Relaxed point defects in SrCaLaBiO6 (Pc)

Each is one defect in a periodic cell, named by the atoms that it adds and removes. Nearby atoms may have rearranged, and its site needn't be the most stable one. Unless it was free, the lattice is the bulk crystal's, which may come from another functional.

O in place of one Sr atom (Bi8Ca8La8O49Sr7, charge -4), loosely relaxed in r2SCAN:
80
Lattice="-11.6957 0 0.0185 -5.8468 6.068 -8.3908 -5.8468 -6.068 -8.3908" pbc="T T T"
O -19.32 -0.276 -15.114
Ca -11.605 -1.291 -14.974
O -13.865 -0.465 -14.856
Bi -14.559 1.501 -14.659
Ca -17.365 -1.43 -14.639
Bi -20.376 1.513 -14.637
O -16.365 0.532 -14.107
O -10.308 0.345 -14.037
O -13.79 1.305 -12.652
Sr -8.747 -1.181 -12.554
O -19.727 1.359 -12.612
La -11.504 1.918 -12.636
O -18.007 -1.761 -12.474
O -12.142 -1.74 -12.507
Sr -14.569 -1.175 -12.54
La -17.389 2.033 -12.506
O -10.074 3.326 -11.065
O -15.857 3.344 -10.988
O -9.92 -2.681 -10.9
O -16.436 0.337 -10.948
O -10.629 0.354 -10.947
O -15.768 -2.625 -10.819
Bi -11.59 -1.472 -10.481
Ca -14.511 1.551 -10.519
Ca -14.58 -4.572 -10.441
Bi -17.479 -1.436 -10.446
Ca -8.703 1.554 -10.425
Bi -17.505 4.68 -10.27
O -18.684 -3.099 -10.042
O -13.33 -0.38 -9.971
O -7.561 -0.368 -10.028
O -18.591 2.835 -9.982
O -12.711 2.884 -9.963
O -12.773 -3.134 -9.948
O -6.524 5.654 -8.563
O -10.852 -1.237 -8.486
O -16.771 -1.124 -8.465
La -8.559 4.419 -8.506
O -10.977 4.896 -8.521
Sr -11.794 -4.795 -8.354
La -8.529 -1.944 -8.421
La -14.504 -1.826 -8.405
Sr -11.705 1.22 -8.396
Sr -17.309 1.498 -8.391
O -16.384 3.964 -8.442
O -9.354 -4.304 -8.276
O -14.8 -4.197 -8.265
O -14.825 1.62 -8.271
La -14.242 4.124 -8.332
O -9.342 1.999 -8.25
O -7.741 -0.247 -6.86
O -7.134 -3.269 -6.659
O -13.516 -0.356 -6.715
O -12.761 2.686 -6.641
O -6.932 2.687 -6.627
O -12.819 -3.339 -6.522
Ca -11.562 -1.459 -6.266
Ca -5.817 -1.443 -6.322
Bi -8.682 1.566 -6.296
Bi -14.468 1.485 -6.22
O -15.744 -2.86 -5.827
O -9.834 -2.831 -5.755
O -4.555 0.427 -5.799
O -10.429 0.466 -5.805
O -15.605 3.204 -5.73
O -9.842 3.198 -5.593
Sr -14.508 -1.303 -4.293
O -13.767 1.264 -4.26
O -7.974 1.286 -4.289
La -5.677 1.982 -4.294
Sr -8.87 -1.187 -4.157
O -6.435 -1.767 -4.122
La -11.477 1.907 -4.143
O -12.088 -1.714 -4.036
O -10.539 0.267 -2.678
O -4.912 0.444 -2.603
Bi -5.783 -1.425 -2.152
O -2.173 -0.729 -2.131
Ca -2.779 1.412 -2.048
O -7.56 -0.414 -1.615

O in place of one Sr atom (Bi8Ca8La8O49Sr7, charge -3, atomic moments summing to 0.9 μB), relaxed in r2SCAN:
80
Lattice="-11.6957 0 0.0185 -5.8468 6.068 -8.3908 -5.8468 -6.068 -8.3908" pbc="T T T"
O -19.332 -0.288 -15.124
O -13.832 -0.453 -14.907
Ca -11.605 -1.332 -14.836
Bi -14.551 1.506 -14.666
Ca -17.376 -1.435 -14.647
Bi -20.384 1.511 -14.635
O -16.348 0.512 -14.139
O -10.314 0.351 -14.014
O -13.801 1.303 -12.656
Sr -14.592 -1.172 -12.554
O -19.702 1.316 -12.623
La -11.511 1.919 -12.625
La -17.39 1.977 -12.566
O -18.004 -1.761 -12.475
O -12.17 -1.75 -12.498
Sr -20.435 -1.195 -12.537
O -16.44 0.333 -10.97
O -15.862 3.352 -11.005
O -10.023 3.352 -11.007
O -9.943 -2.677 -10.909
O -10.642 0.358 -10.942
O -15.776 -2.64 -10.831
Bi -11.608 -1.468 -10.477
Ca -14.525 1.545 -10.508
Bi -17.473 -1.439 -10.445
Ca -8.703 1.536 -10.448
O -12.772 -3.153 -9.955
O -18.696 -3.083 -10.032
O -13.349 -0.38 -9.965
O -7.526 -0.341 -9.983
O -18.613 2.866 -9.973
O -12.727 2.898 -9.946
O -6.255 5.574 -8.55
O -10.862 -1.236 -8.489
O -16.753 -1.122 -8.466
La -8.534 4.348 -8.476
O -10.924 4.88 -8.511
Sr -11.767 -4.797 -8.353
La -14.498 -1.852 -8.404
La -8.535 -1.922 -8.407
Sr -11.693 1.226 -8.39
Sr -17.387 1.444 -8.39
O -16.484 4.034 -8.424
O -9.325 -4.286 -8.283
O -14.851 -4.214 -8.258
O -14.924 1.721 -8.275
O -9.318 1.983 -8.258
La -14.259 4.161 -8.331
O -13.536 -0.322 -6.752
O -7.732 -0.253 -6.822
O -12.799 2.712 -6.673
O -12.819 -3.362 -6.556
O -7.127 -3.259 -6.635
O -6.973 2.707 -6.649
Ca -11.593 -1.461 -6.283
Ca -5.791 -1.454 -6.322
Bi -8.692 1.556 -6.284
Bi -14.498 1.505 -6.239
O -15.72 -2.852 -5.781
O -9.852 -2.837 -5.769
O -4.57 0.438 -5.795
O -10.448 0.466 -5.822
O -15.638 3.213 -5.711
O -9.853 3.198 -5.616
O -13.777 1.287 -4.278
O -7.985 1.282 -4.281
La -5.684 1.961 -4.26
Sr -14.57 -1.231 -4.227
Sr -8.821 -1.205 -4.211
La -11.488 1.917 -4.157
O -12.162 -1.76 -4.083
O -6.397 -1.769 -4.104
O -10.534 0.226 -2.723
O -4.839 0.395 -2.631
Bi -5.765 -1.435 -2.126
Ca -2.796 1.471 -2.065
Bi -11.653 -1.426 -2.01
O -2.025 -0.628 -2.037
Ca -8.747 1.485 -2.046
O -7.517 -0.388 -1.58
